Relaxed structures from a DFT study of interstitial H near the interface of amorphous HfO2 on amorphous SiO2

They can include metastable forms and reference structures, such as a clean host or a free molecule. Learned potentials proposed many of the starting structures, and made any amorphous part.

A periodic cell (HHf40O150Si35, charge -2, net moment 1 μB), relaxed in r2SCAN:
226
Lattice="11 0 0 0 11 0 0 0 24.3671" pbc="T T T"
O 7.143 3.732 0.038
Si 8.055 2.384 0.178
Hf 8.065 7.357 0.219
Hf 3.364 10.777 0.314
O 1.27 3.344 0.505
O 0.888 8.87 0.631
O 7.056 1.283 0.855
Hf 4.35 7.634 0.951
O 9.375 2.762 1.081
Hf 10.595 4.592 1.178
O 6.27 8.032 1.23
O 8.762 5.82 1.47
O 9.029 8.707 1.458
Hf 7.32 10.119 1.493
O 1.783 0.371 1.553
Hf 10.912 10.523 1.558
O 4.106 0.94 1.827
O 3.506 9.332 1.899
O 9.016 0.17 1.976
Hf 2.532 2.357 1.985
O 0.666 5.83 2.279
O 4.239 3.484 2.471
O 3.405 6.711 2.454
Hf 5.706 1.917 2.74
O 5.986 10.901 2.831
O 7.372 3.045 2.924
O 0.217 9.087 3.033
O 0.028 1.055 3.159
Hf 9.221 1.897 3.169
O 1.295 3.354 3.224
O 9.795 4.106 3.203
Hf 1.559 7.515 3.231
Hf 7.898 4.99 3.257
O 7.558 9.218 3.39
O 5.98 5.674 3.465
Hf 9.326 8.334 3.475
Hf 3.241 10.508 3.568
Hf 4.08 5.18 3.695
O 2.931 1.535 3.914
O 8.174 0.626 4.395
Hf 0.376 4.84 4.355
O 8.363 6.738 4.376
O 10.885 6.999 4.409
H 1.645 10.762 4.437
O 2.69 8.599 4.483
O 2.167 5.868 4.57
O 5.616 1.616 4.72
Hf 6.493 10.278 4.778
Hf 1.145 1.737 4.883
O 4.452 10.28 5.102
O 9.988 2.387 5.151
O 4.018 3.885 5.323
O 7.606 4.412 5.392
O 6.035 8.324 5.37
O 9.401 9.085 5.393
O 4.455 6.338 5.49
Hf 6.574 6.334 5.522
O 1.369 3.729 5.75
O 0.175 0.237 5.976
Hf 9.135 0.259 6.118
O 10.188 5.202 6.076
Hf 4.086 8.381 6.082
Hf 4.432 2.123 6.25
Hf 9.819 7.221 6.214
Hf 9.005 3.569 6.533
Hf 2.781 5.092 6.533
O 2.442 1.526 6.606
O 7.205 10.625 6.667
O 7.999 6.748 7.04
O 8.348 1.782 7.177
O 0.448 7.928 7.153
O 3.19 6.963 7.446
O 2.685 9.668 7.382
Hf 0.709 9.977 7.387
O 4.845 0.513 7.526
O 5.873 2.828 7.581
O 3.391 3.637 7.925
O 5.04 8.741 7.896
O 9.67 10.236 7.87
O 10.984 2.993 8.007
O 1.268 5.43 8.006
Hf 6.719 0.941 8.211
O 5.752 5.712 8.151
Hf 1.804 2.184 8.411
O 8.755 4.186 8.489
O 0.817 0.426 8.801
Hf 1.7 7.322 8.776
Hf 7.74 5.977 8.913
Hf 3.967 10.295 8.925
Hf 5.073 3.964 9.192
Hf 10.805 4.58 9.195
O 9.741 6.443 9.244
Hf 4.878 7.331 9.294
O 3.29 1.238 9.495
O 0.416 8.876 9.547
O 6.071 10.417 9.594
O 8.394 1.103 9.666
O 3.165 8.446 9.682
O 6.919 7.561 9.793
Hf 10.009 10.811 9.795
O 3.698 5.784 9.91
O 5.936 2.165 10.045
O 6.839 4.591 10.205
O 1.37 3.496 10.267
O 1.023 6.214 10.483
Hf 7.957 2.909 10.555
O 9.039 9.219 10.672
O 9.829 3.672 10.888
Hf 10.395 7.628 10.85
O 3.978 3.615 10.998
Hf 7.022 9.313 10.962
O 10.728 0.848 11.278
Hf 4.198 1.637 11.34
O 5.114 8.287 11.301
O 3.872 10.55 11.261
Hf 2.564 5.024 11.411
Hf 0.271 2.589 11.864
O 8.991 6.598 11.936
Si 4.171 9.273 12.193
O 7.322 10.844 12.16
O 2.368 1.856 12.319
O 7.816 2.416 12.425
O 0.351 7.918 12.542
O 5.406 1.518 12.9
O 1.005 4.341 12.948
Si 6.977 1.156 13.021
O 3.46 5.875 12.989
O 7.256 8.187 12.987
O 2.921 8.678 13.031
Si 8.406 7.058 13.338
O 5.194 9.719 13.415
Si 1.859 1.436 13.826
O 0.342 1.94 13.792
O 1.986 10.866 14.041
Si 0.061 7.626 14.087
Si 6.154 8.652 14.141
O 7.72 5.889 14.222
O 9.633 4.15 14.272
Si 4.3 6.028 14.344
O 9.462 7.832 14.307
Si 0.232 4.566 14.388
O 5.343 7.291 14.407
Si 2.314 9.349 14.384
O 7.446 0.893 14.559
O 5.065 4.61 14.601
O 0.407 6.152 14.615
O 2.819 2.187 14.876
O 0.978 8.645 14.937
Si 8.416 4.767 15.165
O 7.029 9.365 15.31
O 3.399 9.299 15.589
O 3.449 6.284 15.727
Si 7.638 10.842 15.744
O 7.224 3.826 15.775
O 0.718 3.912 15.788
Si 5.604 3.929 15.972
O 4.942 2.48 16.3
O 9.172 10.889 16.314
Si 3.39 2.023 16.371
O 9.178 5.431 16.429
O 0.276 1.464 16.835
O 3.088 0.534 16.896
O 6.769 0.3 17.023
Si 0.878 2.977 17.083
Si 3.345 9.963 17.058
O 5.073 4.861 17.213
Si 4.197 6.239 17.171
O 2.479 2.938 17.358
O 5.306 7.399 17.397
Si 9.992 0.687 17.475
O 4.728 9.871 17.815
Si 8.941 5.752 17.985
O 2.33 9.114 17.987
O 7.62 6.605 18.131
O 9.119 1.855 18.22
Si 6.154 10.419 18.207
O 3.097 6.524 18.326
O 0.136 3.519 18.426
Si 6.44 7.567 18.545
O 7.017 9.083 18.525
O 10.189 6.584 18.559
O 10.425 10.672 18.669
O 8.692 4.384 18.802
Si 9.678 3.142 19.051
Si 2.6 7.908 19.051
O 6.001 0.331 19.506
O 1.231 7.604 19.784
Si 10.682 7.26 19.937
O 5.91 7.144 20.014
O 3.661 8.405 20.18
O 9.895 8.643 20.243
Si 9.919 10.254 20.163
O 8.431 10.805 20.423
Si 7.04 0.565 20.704
O 9.718 2.885 20.657
O 7.244 2.15 20.803
Si 4.756 7.592 21.07
O 10.489 6.213 21.153
O 10.884 10.903 21.289
Si 8.413 2.897 21.635
O 3.989 6.308 21.677
O 6.365 0.018 22.044
O 7.877 4.375 21.976
O 5.455 8.549 22.181
O 1.061 1.919 22.537
O 5.273 4.259 22.65
Si 0.484 0.393 22.71
O 2.673 4.144 22.721
Si 10.673 6.619 22.726
O 1.032 7.571 22.691
Si 3.947 5.179 22.863
O 8.625 2.08 23.025
Si 6.171 9.754 23.011
O 1.786 10.341 22.991
Si 6.762 4.676 23.135
O 9.437 7.498 23.195
Si 2.016 2.858 23.473
O 6.815 6.21 23.525
Si 1.631 8.74 23.602
O 10.792 5.346 23.712
O 7.533 9.357 23.777
O 3.228 8.622 23.862
O 10.594 0.19 24.008
O 3.12 1.848 24.117
O 3.985 5.953 24.267
O 5.27 10.282 24.256

A periodic cell (HHf40O150Si35, charge -1), relaxed in r2SCAN:
226
Lattice="11 0 0 0 11 0 0 0 24.3671" pbc="T T T"
O 7.156 3.757 0.062
Si 8.056 2.398 0.192
Hf 8.065 7.387 0.185
Hf 3.355 10.77 0.313
O 1.278 3.342 0.482
O 0.896 8.858 0.652
O 7.047 1.308 0.879
Hf 4.351 7.636 0.942
O 9.373 2.775 1.108
Hf 10.655 4.556 1.182
O 6.267 8.026 1.232
O 1.772 0.373 1.55
O 8.718 5.86 1.503
O 9.027 8.723 1.454
Hf 7.307 10.121 1.493
Hf 10.897 10.515 1.56
O 4.098 0.935 1.842
O 3.491 9.331 1.911
O 9 0.175 1.976
Hf 2.523 2.35 1.972
O 0.667 5.849 2.269
O 4.233 3.497 2.463
O 3.428 6.705 2.461
Hf 5.703 1.913 2.739
O 5.98 10.897 2.842
O 7.362 3.061 2.948
O 0.19 9.076 3.039
O 0.011 1.039 3.168
Hf 9.208 1.887 3.179
O 1.236 3.367 3.161
O 9.759 4.146 3.229
Hf 7.899 5.003 3.184
Hf 1.557 7.533 3.214
O 7.539 9.193 3.384
Hf 9.301 8.295 3.458
O 6.006 5.629 3.597
Hf 3.256 10.524 3.566
Hf 4.073 5.169 3.69
O 2.899 1.554 3.902
O 8.159 0.614 4.397
Hf 0.378 4.846 4.351
O 8.319 6.691 4.368
O 10.881 6.992 4.401
H 1.654 10.759 4.433
O 2.684 8.599 4.481
O 2.182 5.865 4.56
O 5.586 1.617 4.715
Hf 6.502 10.253 4.782
Hf 1.123 1.724 4.885
O 9.978 2.382 5.147
O 4.467 10.251 5.101
O 3.995 3.891 5.303
O 7.589 4.455 5.447
O 6.049 8.273 5.406
O 9.382 9.062 5.369
O 4.476 6.315 5.537
O 1.363 3.725 5.722
Hf 6.548 6.318 5.65
O 0.17 0.222 5.974
Hf 9.13 0.249 6.123
O 10.19 5.205 6.071
Hf 4.051 8.386 6.088
Hf 9.845 7.227 6.217
Hf 4.422 2.134 6.259
Hf 9.009 3.574 6.543
Hf 2.761 5.088 6.543
O 2.432 1.53 6.605
O 7.202 10.616 6.667
O 8.028 6.805 7.057
O 0.455 7.94 7.15
O 8.345 1.781 7.168
O 3.134 6.979 7.399
O 2.692 9.681 7.377
Hf 0.714 9.986 7.405
O 4.847 0.515 7.518
O 5.873 2.835 7.569
O 3.398 3.634 7.906
O 5.037 8.72 7.882
O 9.668 10.233 7.868
O 10.98 3.001 7.991
O 1.266 5.424 8.007
O 5.801 5.748 8.062
Hf 6.716 0.95 8.211
Hf 1.798 2.184 8.421
O 8.756 4.196 8.49
O 0.804 0.44 8.807
Hf 1.695 7.323 8.781
Hf 7.768 6.002 8.922
Hf 3.979 10.299 8.928
Hf 5.081 3.974 9.183
Hf 10.806 4.574 9.202
O 9.767 6.449 9.24
Hf 4.893 7.338 9.309
O 3.291 1.232 9.486
O 0.429 8.88 9.54
O 6.072 10.415 9.586
O 8.39 1.124 9.662
O 3.176 8.436 9.668
O 6.927 7.568 9.8
Hf 9.993 10.829 9.799
O 3.737 5.766 9.875
O 5.936 2.18 10.028
O 6.826 4.618 10.182
O 1.369 3.49 10.258
O 1.046 6.216 10.485
Hf 7.948 2.927 10.557
O 9.044 9.225 10.67
O 9.827 3.675 10.886
Hf 10.408 7.641 10.86
O 3.979 3.614 10.978
Hf 7.028 9.322 10.979
O 10.725 0.851 11.279
Hf 4.186 1.637 11.343
O 5.116 8.289 11.294
O 3.874 10.547 11.25
Hf 2.574 5.024 11.414
Hf 0.268 2.591 11.874
O 8.995 6.606 11.92
O 7.339 10.867 12.144
Si 4.176 9.276 12.194
O 2.366 1.858 12.317
O 7.806 2.438 12.423
O 0.363 7.92 12.543
O 5.406 1.518 12.885
O 1.024 4.342 12.942
Si 6.979 1.168 13.02
O 3.479 5.879 12.973
O 7.269 8.195 12.98
O 2.932 8.679 13.034
Si 8.415 7.058 13.331
O 5.216 9.725 13.396
Si 1.863 1.436 13.831
O 0.345 1.942 13.793
O 1.989 10.865 14.031
Si 0.074 7.626 14.091
Si 6.166 8.657 14.139
O 7.728 5.886 14.207
O 9.646 4.16 14.26
Si 4.312 6.032 14.338
O 9.473 7.825 14.299
Si 0.246 4.567 14.39
O 5.353 7.297 14.393
Si 2.323 9.353 14.389
O 7.446 0.898 14.553
O 5.073 4.612 14.59
O 0.429 6.152 14.612
O 2.825 2.186 14.874
O 0.986 8.647 14.939
Si 8.425 4.768 15.158
O 7.038 9.372 15.304
O 3.411 9.307 15.588
O 3.461 6.293 15.717
Si 7.642 10.851 15.744
O 7.232 3.825 15.762
O 0.722 3.906 15.787
Si 5.612 3.932 15.964
O 4.949 2.483 16.291
O 9.175 10.898 16.311
Si 3.398 2.026 16.372
O 9.181 5.432 16.425
O 0.282 1.461 16.844
O 3.096 0.538 16.895
O 6.766 0.306 17.018
Si 0.884 2.974 17.088
Si 3.352 9.967 17.062
O 5.081 4.865 17.202
Si 4.206 6.244 17.165
O 2.486 2.941 17.356
O 5.318 7.402 17.395
Si 9.996 0.683 17.481
O 4.733 9.87 17.822
Si 8.947 5.746 17.984
O 2.333 9.116 17.986
O 7.631 6.607 18.137
O 9.126 1.849 18.234
Si 6.16 10.423 18.205
O 3.104 6.529 18.319
O 0.141 3.518 18.43
Si 6.452 7.574 18.541
O 7.03 9.09 18.517
O 10.2 6.569 18.563
O 10.415 10.658 18.672
O 8.695 4.379 18.801
Si 2.602 7.909 19.047
Si 9.684 3.14 19.056
O 6.011 0.334 19.506
O 1.237 7.603 19.789
Si 10.69 7.248 19.938
O 5.923 7.161 20.016
O 3.661 8.404 20.182
Si 9.915 10.238 20.166
O 9.895 8.627 20.252
O 8.429 10.79 20.448
Si 7.042 0.563 20.709
O 9.725 2.887 20.666
O 7.252 2.146 20.82
Si 4.761 7.595 21.064
O 10.506 6.2 21.161
O 10.884 10.887 21.292
Si 8.421 2.896 21.642
O 4.005 6.304 21.676
O 6.35 0.025 22.049
O 7.887 4.375 21.988
O 5.445 8.548 22.194
O 1.069 1.903 22.534
Si 0.479 0.381 22.709
O 2.684 4.139 22.714
O 5.282 4.255 22.668
Si 10.683 6.607 22.729
O 1.051 7.542 22.716
Si 3.957 5.179 22.859
O 8.628 2.09 23.046
Si 6.159 9.761 23.01
O 1.779 10.33 23.005
Si 6.771 4.68 23.14
O 9.458 7.508 23.191
Si 2.031 2.847 23.451
O 6.823 6.218 23.523
Si 1.63 8.729 23.614
O 10.77 5.342 23.738
O 7.525 9.364 23.776
O 3.23 8.63 23.871
O 10.591 0.185 24.013
O 3.126 1.843 24.123
O 3.986 5.956 24.267
O 5.272 10.281 24.275

A periodic cell (HHf40O150Si35, charge +1), relaxed in r2SCAN:
226
Lattice="11 0 0 0 11 0 0 0 24.3671" pbc="T T T"
O 7.182 3.802 0.133
Hf 8.016 7.459 0.135
Si 8.051 2.42 0.203
Hf 3.368 10.714 0.209
O 1.39 3.199 0.463
O 1.01 8.678 0.844
O 7.015 1.343 0.913
Hf 4.395 7.56 0.881
O 9.39 2.782 1.099
Hf 10.881 4.374 1.19
O 6.264 8.127 1.212
O 1.718 0.323 1.318
O 9.081 8.879 1.276
Hf 7.27 10.155 1.439
Hf 10.829 10.509 1.532
O 4.089 0.906 1.837
O 3.591 9.307 1.833
O 8.576 6.347 1.887
O 8.959 0.238 1.962
Hf 2.434 2.154 2.008
O 0.712 5.872 2.201
O 3.458 6.732 2.443
O 4.172 3.405 2.515
Hf 5.692 1.976 2.708
O 5.884 10.809 2.927
O 0.055 1.173 3.037
O 7.376 3.074 2.994
Hf 9.194 1.896 3.144
Hf 1.565 7.664 3.071
Hf 9.229 8.019 3.123
O 0.046 9.137 3.071
O 1.331 3.423 3.163
O 9.802 4.179 3.166
O 7.619 9.139 3.293
Hf 7.891 5.02 3.359
Hf 3.729 10.471 3.459
Hf 4.038 5.163 3.682
O 5.985 5.57 3.669
O 2.588 1.092 3.869
Hf 0.413 4.973 4.266
O 10.871 7.04 4.28
O 8.15 0.608 4.381
O 2.701 8.791 4.356
O 2.189 5.975 4.529
O 8.308 6.724 4.533
O 5.362 1.695 4.627
H 10.301 9.462 4.777
Hf 6.659 10.098 4.818
Hf 1.078 1.893 4.935
O 9.964 2.337 5.178
O 9.48 9.138 5.211
O 4.661 10.177 5.18
O 3.889 3.897 5.284
O 7.655 4.457 5.487
O 6.129 8.185 5.456
O 4.45 6.311 5.561
O 0.248 0.14 5.723
O 1.302 3.816 5.684
Hf 6.522 6.253 5.824
O 10.228 5.263 5.996
Hf 9.153 0.419 6.123
Hf 9.818 7.21 6.137
Hf 4.064 8.385 6.095
Hf 4.411 2.199 6.316
Hf 2.732 5.144 6.546
O 2.391 1.623 6.582
Hf 9.115 3.626 6.621
O 7.29 10.643 6.665
O 8.091 6.847 7.122
O 0.423 8.004 7.073
O 8.317 1.877 7.178
O 2.723 9.713 7.321
Hf 0.758 10.041 7.303
O 3.101 7.017 7.397
O 4.857 0.543 7.503
O 5.872 2.881 7.57
O 9.729 10.334 7.769
O 3.398 3.683 7.895
O 5.036 8.73 7.856
O 10.977 3.066 7.951
O 1.235 5.472 7.99
O 5.863 5.789 8.005
Hf 6.707 0.983 8.235
Hf 1.804 2.233 8.471
O 8.792 4.259 8.509
O 0.828 0.481 8.711
Hf 1.642 7.38 8.754
Hf 3.986 10.322 8.925
Hf 7.809 6.06 8.993
Hf 5.092 4.004 9.213
Hf 10.825 4.619 9.252
O 9.809 6.48 9.28
Hf 4.884 7.368 9.321
O 3.305 1.26 9.469
O 0.407 8.937 9.508
O 8.403 1.135 9.641
O 3.156 8.46 9.631
O 6.054 10.439 9.576
O 6.912 7.614 9.799
Hf 10.023 10.828 9.751
O 3.809 5.758 9.875
O 5.951 2.198 10.014
O 1.374 3.505 10.246
O 6.839 4.64 10.175
O 1.084 6.253 10.476
Hf 7.957 2.93 10.569
O 9.041 9.257 10.646
O 9.835 3.682 10.89
Hf 10.42 7.691 10.889
O 3.977 3.617 10.979
Hf 7.027 9.354 11.001
O 10.788 0.874 11.182
O 3.854 10.559 11.241
O 5.095 8.313 11.27
Hf 4.173 1.642 11.37
Hf 2.592 5.049 11.438
Hf 0.27 2.594 11.899
O 8.992 6.636 11.886
O 7.354 10.913 12.12
Si 4.166 9.291 12.196
O 2.362 1.868 12.325
O 7.813 2.466 12.428
O 0.381 7.926 12.557
O 5.414 1.54 12.879
O 1.041 4.345 12.944
Si 6.989 1.192 13.028
O 3.49 5.897 12.972
O 7.273 8.205 12.955
O 2.944 8.678 13.049
Si 8.416 7.061 13.316
O 5.239 9.741 13.365
Si 1.863 1.426 13.845
O 0.333 1.907 13.781
O 2.015 10.858 14.017
Si 0.084 7.63 14.111
Si 6.173 8.665 14.127
O 9.657 4.177 14.243
O 7.73 5.882 14.175
Si 4.323 6.042 14.348
O 9.478 7.819 14.283
Si 0.255 4.576 14.403
O 5.359 7.309 14.374
Si 2.336 9.351 14.41
O 7.463 0.904 14.544
O 5.074 4.618 14.583
O 0.453 6.158 14.62
O 2.813 2.188 14.882
O 0.988 8.66 14.952
Si 8.424 4.772 15.145
O 7.059 9.37 15.278
O 3.422 9.306 15.607
O 7.233 3.825 15.739
O 3.472 6.308 15.72
Si 7.647 10.85 15.736
O 0.712 3.884 15.787
Si 5.613 3.933 15.959
O 4.947 2.485 16.278
O 9.169 10.898 16.315
Si 3.4 2.025 16.38
O 9.17 5.44 16.416
O 3.105 0.533 16.898
O 0.282 1.441 16.862
O 6.728 0.294 16.976
Si 0.881 2.959 17.099
Si 3.348 9.963 17.087
O 5.085 4.865 17.198
Si 4.216 6.248 17.172
O 2.483 2.937 17.362
O 5.34 7.396 17.395
Si 10.001 0.652 17.497
O 4.716 9.858 17.87
Si 8.948 5.721 17.987
O 2.319 9.112 18.002
O 7.661 6.616 18.171
Si 6.156 10.424 18.189
O 9.142 1.8 18.289
O 3.112 6.533 18.324
O 0.136 3.506 18.437
Si 6.468 7.578 18.544
O 7.036 9.1 18.514
O 10.224 6.496 18.586
O 10.401 10.579 18.655
O 8.677 4.34 18.779
Si 9.685 3.123 19.07
Si 2.59 7.901 19.059
O 6.049 0.378 19.46
O 1.233 7.588 19.822
O 5.928 7.168 20.02
Si 10.695 7.19 19.957
Si 9.906 10.165 20.149
O 3.642 8.384 20.21
O 9.862 8.552 20.269
O 8.447 10.774 20.467
Si 7.065 0.575 20.674
O 9.733 2.917 20.694
O 7.27 2.157 20.826
Si 4.754 7.569 21.06
O 10.549 6.125 21.185
O 10.915 10.792 21.26
Si 8.424 2.913 21.654
O 4.028 6.258 21.68
O 6.326 0.022 21.989
O 7.892 4.391 22.04
O 5.43 8.52 22.213
O 1.078 1.764 22.571
Si 0.448 0.25 22.702
O 2.696 4.047 22.674
O 5.296 4.206 22.697
Si 3.953 5.114 22.839
Si 10.688 6.469 22.761
O 1.054 7.391 22.857
Si 6.152 9.77 22.952
O 8.598 2.095 23.066
O 1.715 10.175 23.074
Si 6.763 4.675 23.178
O 9.456 7.362 23.215
Si 2.12 2.709 23.387
O 6.763 6.209 23.608
Si 1.635 8.591 23.724
O 7.529 9.378 23.717
O 10.735 5.198 23.791
O 3.257 8.562 23.859
O 10.495 0.029 23.959
O 3.247 1.727 24.001
O 5.317 10.323 24.245
O 3.94 5.869 24.263

A periodic cell (HHf40O150Si35, charge +1), relaxed in r2SCAN:
226
Lattice="11 0 0 0 11 0 0 0 24.3671" pbc="T T T"
O 7.093 3.723 0.119
Si 8.007 2.372 0.211
Hf 8.034 7.376 0.152
Hf 3.264 10.745 0.242
O 1.228 3.301 0.543
O 0.813 8.736 0.544
O 6.992 1.283 0.943
Hf 4.332 7.608 0.883
O 9.332 2.751 1.131
Hf 10.598 4.597 1.149
O 6.236 8.035 1.236
O 1.552 0.386 1.272
Hf 10.765 10.364 1.279
O 9.055 8.746 1.389
O 8.723 5.879 1.528
Hf 7.239 10.1 1.483
O 8.983 0.168 1.942
O 4.005 0.877 1.858
O 3.393 9.304 1.864
Hf 2.376 2.195 2.001
O 0.667 5.826 2.274
O 4.118 3.395 2.522
O 3.453 6.728 2.466
Hf 5.644 1.945 2.71
O 5.822 10.79 2.941
O 7.347 3.021 3.014
O 0.199 9.155 2.987
Hf 9.133 1.887 3.169
O 9.764 4.109 3.238
Hf 7.902 5.012 3.236
Hf 1.628 7.626 3.207
O 10.99 0.882 3.286
O 1.234 3.247 3.308
O 7.545 9.142 3.3
Hf 9.329 8.276 3.398
Hf 3.708 10.464 3.507
O 5.994 5.541 3.649
Hf 4.049 5.15 3.698
H 0.078 10.99 3.675
O 2.535 1.039 3.88
Hf 0.367 4.949 4.312
O 8.125 0.608 4.374
O 8.363 6.676 4.361
O 10.923 7.086 4.369
O 2.188 5.938 4.54
O 2.739 8.755 4.451
O 5.326 1.69 4.625
Hf 6.653 10.071 4.866
Hf 1.126 1.926 5.044
O 9.984 2.315 5.176
O 4.665 10.175 5.224
O 3.88 3.881 5.291
O 9.297 9.105 5.291
O 7.642 4.436 5.471
O 6.135 8.156 5.457
O 4.464 6.284 5.567
O 0.294 0.136 5.793
O 1.299 3.857 5.758
Hf 6.542 6.208 5.779
O 10.19 5.28 6.009
Hf 9.191 0.311 6.106
Hf 4.103 8.371 6.14
Hf 9.841 7.288 6.194
Hf 4.451 2.214 6.355
O 2.438 1.643 6.632
Hf 9.09 3.604 6.601
Hf 2.752 5.143 6.578
O 7.285 10.634 6.697
O 8.078 6.819 7.077
O 0.463 8 7.122
O 8.371 1.817 7.158
O 3.134 7.015 7.425
O 2.758 9.722 7.358
Hf 0.793 10.032 7.36
O 4.887 0.562 7.532
O 5.927 2.895 7.584
O 9.75 10.313 7.804
O 3.436 3.69 7.917
O 5.074 8.738 7.889
O 10.998 3.056 7.967
O 1.264 5.473 8.022
O 5.864 5.785 8.014
Hf 6.758 0.984 8.24
Hf 1.82 2.243 8.522
O 8.792 4.245 8.501
O 0.845 0.491 8.755
Hf 1.683 7.375 8.801
Hf 7.814 6.058 8.963
Hf 4.029 10.332 8.95
Hf 5.114 4.012 9.233
Hf 10.822 4.618 9.239
O 9.813 6.491 9.253
Hf 4.912 7.367 9.343
O 3.329 1.266 9.489
O 0.441 8.937 9.534
O 6.097 10.448 9.592
O 8.426 1.159 9.658
O 3.191 8.468 9.658
O 6.943 7.613 9.805
Hf 10.037 10.852 9.777
O 3.807 5.774 9.893
O 5.965 2.215 10.035
O 6.855 4.662 10.187
O 1.379 3.514 10.262
O 1.083 6.257 10.501
Hf 7.962 2.948 10.588
O 9.062 9.273 10.659
O 9.84 3.707 10.898
Hf 10.422 7.691 10.888
O 3.987 3.632 10.994
Hf 7.051 9.357 11.015
O 10.792 0.893 11.217
O 3.885 10.569 11.248
O 5.123 8.319 11.285
Hf 4.178 1.658 11.386
Hf 2.599 5.058 11.455
Hf 0.266 2.621 11.92
O 8.992 6.647 11.886
O 7.362 10.916 12.145
Si 4.181 9.296 12.201
O 2.363 1.883 12.332
O 7.824 2.47 12.446
O 0.366 7.942 12.563
O 5.417 1.553 12.89
Si 6.988 1.201 13.042
O 1.062 4.358 12.962
O 3.506 5.913 12.98
O 7.277 8.213 12.975
O 2.941 8.688 13.032
Si 8.414 7.059 13.318
O 5.237 9.743 13.385
O 0.339 1.933 13.801
Si 1.863 1.439 13.851
O 2.006 10.868 14.007
Si 0.076 7.641 14.117
Si 6.177 8.674 14.147
O 9.677 4.175 14.24
O 7.729 5.862 14.151
O 9.47 7.809 14.298
Si 0.27 4.59 14.417
Si 4.336 6.044 14.357
O 5.372 7.312 14.4
Si 2.328 9.36 14.393
O 7.42 0.926 14.571
O 5.08 4.615 14.582
O 0.46 6.172 14.625
O 2.82 2.19 14.889
O 0.983 8.675 14.949
Si 8.426 4.759 15.126
O 7.053 9.39 15.3
O 3.421 9.312 15.582
O 7.24 3.808 15.724
O 3.477 6.298 15.726
Si 7.652 10.868 15.747
O 0.729 3.918 15.811
Si 5.622 3.92 15.953
O 9.199 10.94 16.247
O 4.961 2.47 16.276
Si 3.41 2.022 16.384
O 9.157 5.44 16.395
O 0.304 1.47 16.843
O 3.103 0.532 16.902
O 6.806 0.297 17.046
Si 0.905 2.979 17.112
Si 3.363 9.96 17.064
O 5.096 4.85 17.194
Si 4.217 6.227 17.178
Si 10.009 0.685 17.446
O 2.508 2.946 17.368
O 5.325 7.385 17.416
O 4.752 9.856 17.804
Si 8.945 5.731 17.962
O 2.349 9.1 17.984
O 7.632 6.581 18.171
Si 6.174 10.402 18.21
O 9.157 1.827 18.256
O 3.112 6.505 18.33
O 0.166 3.503 18.465
O 10.209 6.562 18.504
O 7.037 9.069 18.541
Si 6.457 7.554 18.562
O 10.378 10.585 18.581
O 8.716 4.362 18.783
Si 2.599 7.888 19.043
Si 9.7 3.128 19.072
O 6.008 0.307 19.514
O 1.227 7.582 19.775
Si 10.677 7.231 19.887
O 5.919 7.145 20.041
Si 9.908 10.212 20.088
O 3.642 8.38 20.201
O 9.884 8.605 20.233
O 8.447 10.79 20.455
Si 7.045 0.54 20.705
O 9.699 2.893 20.694
O 7.228 2.127 20.838
O 10.45 6.166 21.1
Si 4.741 7.563 21.069
O 10.955 10.902 21.127
Si 8.389 2.882 21.656
O 3.986 6.27 21.69
O 7.846 4.352 22.043
O 6.348 10.993 22.048
O 5.415 8.502 22.234
Si 0.443 0.335 22.59
O 1.021 1.867 22.589
O 1.022 7.481 22.624
O 5.231 4.211 22.707
Si 10.639 6.568 22.657
O 2.619 4.12 22.75
Si 3.907 5.143 22.862
O 1.734 10.283 22.948
Si 6.117 9.745 23.005
O 8.573 2.071 23.074
Si 6.715 4.639 23.178
O 9.417 7.463 23.159
Si 1.989 2.82 23.49
Si 1.593 8.665 23.518
O 6.768 6.175 23.59
O 10.736 5.321 23.703
O 10.427 0.017 23.78
O 3.183 8.607 23.834
O 7.48 9.358 23.805
O 3.115 1.835 24.14
O 3.935 5.924 24.275
O 5.216 10.271 24.272
